Relaxed structures: Pm-3m CoAl(110) on Cmcm CrB(111)

9 cells of CoAl(110) on 6 of CrB(111), with [001] along [01-1]; the film is strained by +0.4% and −2.2% in the plane and +0.6% along its normal. The learned potential PET-MAD placed the film on the substrate, for up to three pairs of terminations. DFT then relaxed up to 6 Å on each side of the interface, with the rest of the substrate held and the rest of the film rigid, and the same atoms of each slab alone.

The interface (54 Al, 72 B, 54 Co and 72 Cr atoms), relaxed in r2SCAN+rVV10:
252
Lattice="2.0475 8.0559 0 -12.3106 0 0 0 0 35.84" pbc="T T F"
B -7.707 3.335 6.723
B -3.604 3.335 6.723
B 0.5 3.335 6.723
B -8.735 7.363 6.723
B -4.632 7.363 6.723
B -0.528 7.363 6.723
Cr -9.8 3.879 7.036
Cr -5.696 3.879 7.036
Cr -1.593 3.879 7.036
Cr -6.724 7.907 7.036
Cr -2.621 7.907 7.036
Cr 1.483 7.907 7.036
B -8.754 2.048 7.191
B -4.65 2.048 7.191
B -0.546 2.048 7.191
B -9.781 6.075 7.191
B -5.678 6.075 7.191
B -1.574 6.075 7.191
Cr -10.812 1.387 7.32
Cr -6.708 1.387 7.32
Cr -2.605 1.387 7.32
Cr -7.736 5.415 7.32
Cr -3.633 5.415 7.32
Cr 0.471 5.415 7.32
B -9.739 2.691 8.681
B -5.635 2.691 8.681
B -1.532 2.691 8.681
B -6.663 6.719 8.681
B -2.56 6.719 8.681
B 1.544 6.719 8.681
Cr -7.714 3.324 8.877
Cr -3.611 3.324 8.877
Cr 0.493 3.324 8.877
Cr -8.742 7.352 8.877
Cr -4.639 7.352 8.877
Cr -0.535 7.352 8.877
Cr -8.727 0.855 9.201
Cr -4.623 0.855 9.201
Cr -0.52 0.855 9.201
Cr -9.755 4.883 9.201
Cr -5.651 4.883 9.201
Cr -1.548 4.883 9.201
B -10.787 1.475 9.397
B -6.684 1.475 9.397
B -2.58 1.475 9.397
B -7.712 5.503 9.397
B -3.608 5.503 9.397
B 0.495 5.503 9.397
B -7.704 2.188 10.653
B -3.601 2.188 10.653
B 0.503 2.188 10.653
B -8.732 6.216 10.653
B -4.629 6.216 10.653
B -0.525 6.216 10.653
Cr -9.756 2.796 10.812
Cr -5.653 2.796 10.812
Cr -1.549 2.796 10.812
Cr -6.681 6.824 10.812
Cr -2.577 6.824 10.812
Cr 1.526 6.824 10.812
Cr -10.784 0.34 11.213
Cr -6.68 0.34 11.213
Cr -2.576 0.34 11.213
Cr -7.708 4.368 11.213
Cr -3.605 4.368 11.213
Cr 0.499 4.368 11.213
B -8.732 0.946 11.372
B -4.628 0.946 11.372
B -0.525 0.946 11.372
B -9.76 4.973 11.372
B -5.656 4.973 11.372
B -1.553 4.973 11.372
B -9.756 1.667 12.623
B -5.652 1.667 12.623
B -1.549 1.667 12.623
B -10.784 5.695 12.623
B -6.68 5.695 12.623
B -2.577 5.695 12.623
Cr -7.704 2.273 12.783
Cr -3.6 2.273 12.783
Cr 0.503 2.273 12.783
Cr -8.732 6.301 12.783
Cr -4.628 6.301 12.783
Cr -0.525 6.301 12.783
Cr -5.661 3.845 13.19
Cr -9.766 3.854 13.203
Cr -1.554 3.852 13.216
Cr -6.691 7.881 13.193
Cr -2.576 7.878 13.205
Cr 1.517 7.885 13.232
B -6.68 0.417 13.347
B -10.792 0.429 13.37
B -2.573 0.428 13.369
B -7.713 4.45 13.351
B -3.6 4.442 13.353
B 0.498 4.454 13.373
B -7.703 1.143 14.589
B -11.8 1.165 14.648
B -3.592 1.156 14.62
B -8.726 5.185 14.608
B -4.629 5.169 14.58
B -0.522 5.191 14.624
Cr -5.65 1.745 14.77
Cr -9.754 1.753 14.775
Cr -1.541 1.764 14.809
Cr -10.775 5.799 14.792
Cr -6.681 5.773 14.756
Cr -2.576 5.781 14.776
Cr -7.705 3.313 15.146
Cr -3.581 3.329 15.195
Cr 0.509 3.337 15.201
Cr -4.621 7.349 15.157
Cr -8.731 7.359 15.197
Cr -0.503 7.376 15.205
B -5.665 3.936 15.295
B -9.766 3.955 15.313
B -6.691 7.955 15.301
B -2.586 7.987 15.331
B -1.559 3.975 15.364
B 1.527 8.013 15.384
B -6.669 4.574 16.628
Cr -4.639 5.254 16.65
B -9.706 0.58 16.667
Cr -7.678 1.195 16.654
Cr -3.606 1.238 16.709
B -10.759 4.643 16.674
Cr -8.703 5.208 16.73
Cr -0.51 5.293 16.74
B -5.645 0.555 16.752
B -1.523 0.64 16.845
Cr -11.743 1.249 16.814
B -2.58 4.626 16.793
Cr -5.664 2.725 16.963
Cr -9.738 2.787 16.997
Cr -6.621 6.756 16.98
Cr -2.562 6.772 16.96
Cr 1.59 6.824 17.034
Cr -1.519 2.808 17.051
B -4.602 7.316 17.349
B -7.678 3.3 17.36
B -3.643 3.389 17.421
B 0.51 3.418 17.408
B -8.627 7.342 17.387
B -0.521 7.383 17.423
Co -9.41 0.745 18.721
Al -6.323 4.443 18.921
Al -10.277 5.163 18.993
Co -3.974 5.304 19.005
Co -3.402 7.984 18.974
Co -0.873 1.638 19.132
Al -7.017 1.753 19.081
Co -4.663 2.6 19.086
Co -8.621 3.507 19.115
Co -0.233 4.224 19.123
Co -7.987 6.199 19.077
Al -3.114 0.745 19.159
Al -10.919 2.515 19.202
Al -1.702 6.113 19.155
Co 0.492 6.984 19.199
Al -5.676 7.092 19.211
Al -9.638 7.922 19.2
Al -2.443 3.461 19.26
Al -1.222 0.311 21.147
Co -7.349 0.363 21.108
Co -11.245 1.201 21.15
Al -5.079 1.23 21.08
Al -8.957 2.113 21.066
Co -6.666 3.047 21.083
Co -10.559 3.896 21.128
Al -4.4 3.937 21.084
Al -8.283 4.817 21.094
Co -6.006 5.704 21.095
Al 0.152 5.659 21.131
Co -9.889 6.566 21.139
Al -3.71 6.616 21.067
Al -7.606 7.503 21.077
Co -2.806 2.106 21.161
Al -0.529 2.992 21.15
Co -2.126 4.817 21.163
Co -1.439 7.483 21.152
Co -9.293 0.777 23.09
Al -3.152 0.771 23.134
Al -7.015 1.683 23.108
Co -0.868 1.663 23.132
Al -10.891 2.563 23.124
Co -4.744 2.572 23.103
Co -8.614 3.461 23.103
Al -2.469 3.462 23.132
Al -6.337 4.361 23.111
Co -0.186 4.35 23.134
Al -10.212 5.242 23.125
Co -4.064 5.259 23.104
Co -7.93 6.146 23.107
Al -1.785 6.149 23.134
Al -5.654 7.047 23.105
Co 0.5 7.031 23.132
Al -9.529 7.923 23.127
Co -3.376 7.94 23.106
Co -7.361 0.327 25.112
Al -1.206 0.327 25.124
Co -11.237 1.222 25.112
Al -5.082 1.222 25.124
Al -8.958 2.117 25.124
Co -2.803 2.117 25.112
Co -6.679 3.013 25.112
Al -0.524 3.013 25.124
Co -10.555 3.908 25.112
Al -4.4 3.908 25.124
Al -8.276 4.803 25.124
Co -2.12 4.803 25.112
Co -5.996 5.698 25.112
Al 0.159 5.698 25.124
Co -9.872 6.593 25.112
Al -3.717 6.593 25.124
Al -7.594 7.488 25.124
Co -1.438 7.488 25.112
Co -9.299 0.775 27.081
Al -3.144 0.775 27.122
Al -7.02 1.67 27.122
Co -0.865 1.67 27.081
Al -10.896 2.566 27.122
Co -4.741 2.565 27.081
Co -8.617 3.46 27.081
Al -2.462 3.461 27.122
Al -6.338 4.356 27.122
Co -0.182 4.355 27.081
Al -10.214 5.251 27.122
Co -4.058 5.25 27.081
Co -7.934 6.145 27.081
Al -1.779 6.146 27.122
Al -5.655 7.041 27.122
Co 0.5 7.04 27.081
Al -9.531 7.936 27.122
Co -3.376 7.935 27.081
Co -7.362 0.327 29.021
Co -11.238 1.222 29.021
Co -2.804 2.118 29.021
Co -6.68 3.013 29.021
Co -10.556 3.908 29.021
Co -2.121 4.803 29.021
Co -5.997 5.698 29.021
Co -9.873 6.593 29.021
Co -1.439 7.488 29.021
Al -1.207 0.33 29.194
Al -5.083 1.225 29.194
Al -8.959 2.12 29.194
Al -0.524 3.015 29.194
Al -4.4 3.911 29.194
Al -8.277 4.806 29.194
Al 0.158 5.701 29.194
Al -3.718 6.596 29.194
Al -7.594 7.491 29.194

The strained slab of Pm-3m CoAl(110) alone (54 Al and 54 Co atoms), relaxed in r2SCAN+rVV10:
108
Lattice="2.0475 8.0559 0 -12.3106 0 0 0 0 24" pbc="T T F"
Al -3.151 0.781 6.892
Al -7.027 1.676 6.892
Al -10.903 2.572 6.892
Al -2.468 3.467 6.892
Al -6.344 4.362 6.892
Al -10.22 5.257 6.892
Al -1.786 6.152 6.892
Al -5.662 7.047 6.892
Al -9.538 7.942 6.892
Co -9.306 0.781 7.075
Co -0.872 1.676 7.075
Co -4.747 2.571 7.075
Co -8.623 3.466 7.075
Co -0.189 4.362 7.075
Co -4.065 5.257 7.075
Co -7.941 6.152 7.075
Co 0.494 7.047 7.075
Co -3.382 7.942 7.075
Co -7.368 0.333 9.016
Al -1.212 0.333 8.986
Co -11.244 1.228 9.016
Al -5.088 1.228 8.986
Al -8.964 2.124 8.986
Co -2.809 2.123 9.016
Co -6.685 3.019 9.016
Al -0.53 3.019 8.986
Co -10.561 3.914 9.016
Al -4.406 3.914 8.986
Al -8.282 4.809 8.986
Co -2.127 4.809 9.016
Co -6.003 5.704 9.016
Al 0.152 5.704 8.986
Co -9.879 6.599 9.016
Al -3.723 6.599 8.986
Al -7.6 7.494 8.986
Co -1.444 7.494 9.016
Co -9.306 0.781 11.003
Al -3.15 0.781 10.989
Al -7.026 1.676 10.989
Co -0.871 1.676 11.003
Al -10.902 2.571 10.989
Co -4.747 2.571 11.003
Co -8.623 3.466 11.003
Al -2.468 3.466 10.989
Al -6.344 4.361 10.989
Co -0.188 4.361 11.003
Al -10.22 5.256 10.989
Co -4.064 5.256 11.003
Co -7.941 6.151 11.003
Al -1.785 6.151 10.989
Al -5.661 7.046 10.989
Co 0.494 7.046 11.003
Al -9.537 7.942 10.989
Co -3.382 7.941 11.003
Co -7.367 0.333 12.989
Al -1.212 0.333 13.002
Co -11.243 1.228 12.989
Al -5.088 1.228 13.002
Al -8.964 2.123 13.002
Co -2.808 2.123 12.989
Co -6.684 3.018 12.989
Al -0.53 3.018 13.002
Co -10.56 3.913 12.989
Al -4.406 3.913 13.002
Al -8.282 4.809 13.002
Co -2.126 4.809 12.989
Co -6.002 5.704 12.989
Al 0.153 5.704 13.002
Co -9.878 6.599 12.989
Al -3.723 6.599 13.002
Al -7.599 7.494 13.002
Co -1.444 7.494 12.989
Co -9.305 0.78 14.958
Al -3.15 0.781 14.999
Al -7.026 1.676 14.999
Co -0.871 1.676 14.958
Al -10.902 2.571 14.999
Co -4.747 2.571 14.958
Co -8.623 3.466 14.958
Al -2.468 3.466 14.999
Al -6.344 4.362 14.999
Co -0.188 4.361 14.958
Al -10.22 5.257 14.999
Co -4.064 5.256 14.958
Co -7.94 6.151 14.958
Al -1.785 6.152 14.999
Al -5.661 7.047 14.999
Co 0.494 7.046 14.958
Al -9.537 7.942 14.999
Co -3.382 7.941 14.958
Co -7.368 0.333 16.899
Co -11.244 1.228 16.899
Co -2.81 2.123 16.899
Co -6.686 3.018 16.899
Co -10.562 3.914 16.899
Co -2.127 4.809 16.899
Co -6.003 5.704 16.899
Co -9.879 6.599 16.899
Co -1.445 7.494 16.899
Al -1.213 0.336 17.072
Al -5.089 1.231 17.072
Al -8.965 2.126 17.072
Al -0.53 3.021 17.072
Al -4.406 3.916 17.072
Al -8.282 4.811 17.072
Al 0.152 5.707 17.072
Al -3.724 6.602 17.072
Al -7.6 7.497 17.072
